Relaxed structures: RbZn4P3

In RbZn4P3, one P atom in 12 (4-fold site) was replaced by C or Si. All runs used one cell of 32 atoms, in which the atoms and the lattice relaxed.

C substituting for P (4-fold site) in RbZn4P3 (R-3m), 1 in 12, spin-polarized, relaxed in r2SCAN:
{"group": "R3m", "cell": {"a": 7.928, "c": 35.399}, "sites": [["C", "3a", 0, 0, 0.256], ["P", "3a", 0, 0, 0.5001], ["P", "3a", 0, 0, 0.7351], ["P", "9b", 0.0018, 0.5009, 0.4978], ["P", "9b", 0.1667, 0.3333, 0.0707], ["P", "9b", 0.1693, 0.3386, 0.5947], ["Rb", "3a", 0, 0, 0.0001], ["Rb", "9b", 0.0062, 0.5031, 0.9993], ["Zn", "3a", 0, 0, 0.1987], ["Zn", "3a", 0, 0, 0.4178], ["Zn", "3a", 0, 0, 0.5852], ["Zn", "3a", 0, 0, 0.8021], ["Zn", "9b", 0.0015, 0.5008, 0.4184], ["Zn", "9b", 0.1679, 0.3359, 0.1376], ["Zn", "9b", 0.1711, 0.3423, 0.5289], ["Zn", "9b", 0.1864, 0.3727, 0.9208]]}

C substituting for P (4-fold site) in RbZn4P3 (R-3m), 1 in 12, spin-polarized, relaxed in PBEsol:
{"group": "R3m", "cell": {"a": 7.879, "c": 34.904}, "sites": [["C", "3a", 0, 0, 0.2558], ["P", "3a", 0, 0, 0.5009], ["P", "3a", 0, 0, 0.7338], ["P", "9b", 0.0001, 0.5, 0.7368], ["P", "9b", 0.0026, 0.5013, 0.4976], ["P", "9b", 0.1696, 0.3393, 0.5955], ["Rb", "3a", 0, 0, 0.0005], ["Rb", "9b", 0.0063, 0.5031, 0.9992], ["Zn", "3a", 0, 0, 0.198], ["Zn", "3a", 0, 0, 0.4187], ["Zn", "3a", 0, 0, 0.5841], ["Zn", "3a", 0, 0, 0.8014], ["Zn", "9b", 0.0022, 0.5011, 0.4195], ["Zn", "9b", 0.1686, 0.3373, 0.1376], ["Zn", "9b", 0.1719, 0.3438, 0.5291], ["Zn", "9b", 0.1862, 0.3725, 0.9204]]}

Si substituting for P (4-fold site) in RbZn4P3 (R-3m), 1 in 12, spin-polarized, relaxed in r2SCAN:
32
Lattice="-4.0155 6.9755 0.0011 -4.0332 -6.9857 0 0.0043 4.6547 11.8233" pbc="T T T"
Rb -6.024 -3.478 0.027
Rb -2.059 -3.471 0.042
Rb -4.036 -0.034 0.027
Rb -0.017 0.007 0.056
P -4.043 -2.326 2.453
P -6.054 1.162 2.597
P -2.024 1.166 2.574
P -4.036 4.657 2.597
Zn -4.037 2.328 2.857
Zn -4.051 -4.633 3.022
Zn -6.042 -1.172 2.976
Zn -2.049 -1.165 3.022
Zn -4.063 -2.315 4.792
Zn -5.977 1.179 4.948
Zn -2.097 1.208 4.923
Zn -4.012 4.583 4.948
P -4.048 -4.616 5.843
P -2.063 -1.176 5.843
P -6.018 -1.186 5.892
P -4.032 2.325 6.031
Zn -4.015 -0.107 6.945
Zn -6.15 3.548 6.925
Zn -1.917 3.526 6.945
Zn -4.056 6.996 6.944
Zn -4.03 2.324 8.719
Zn -6.052 5.8 8.935
Zn -1.997 5.807 8.869
Zn -4.019 9.323 8.935
P -4.038 0.009 9.296
P -6.037 3.483 9.276
P -2.029 3.488 9.296
Si -4.031 6.981 9.331

Si substituting for P (4-fold site) in RbZn4P3 (R-3m), 1 in 12, spin-polarized, relaxed in PBEsol:
32
Lattice="-3.9906 6.9301 0.0009 -4.0063 -6.9391 0 0.0039 4.6238 11.645" pbc="T T T"
Rb -5.998 -3.46 0.028
Rb -2.032 -3.456 0.04
Rb -4.011 -0.019 0.028
Rb -0.015 0.006 0.043
P -4.017 -2.31 2.379
P -6.017 1.155 2.536
P -2.009 1.157 2.514
P -4.011 4.629 2.536
Zn -4.01 2.313 2.881
Zn -4.024 -4.599 2.993
Zn -5.999 -1.165 2.959
Zn -2.038 -1.159 2.993
Zn -4.032 -2.301 4.714
Zn -5.962 1.163 4.876
Zn -2.06 1.186 4.852
Zn -3.991 4.578 4.876
P -4.021 -4.578 5.77
P -5.973 -1.18 5.812
P -2.055 -1.172 5.77
P -4.006 2.31 5.927
Zn -3.992 -0.069 6.849
Zn -6.081 3.508 6.833
Zn -1.939 3.487 6.849
Zn -4.026 6.948 6.838
Zn -4.005 2.309 8.606
Zn -6.015 5.765 8.722
Zn -1.985 5.769 8.667
Zn -3.996 9.261 8.722
P -4.012 0.007 9.191
P -6 3.461 9.173
P -2.015 3.467 9.191
Si -4.002 6.934 9.215
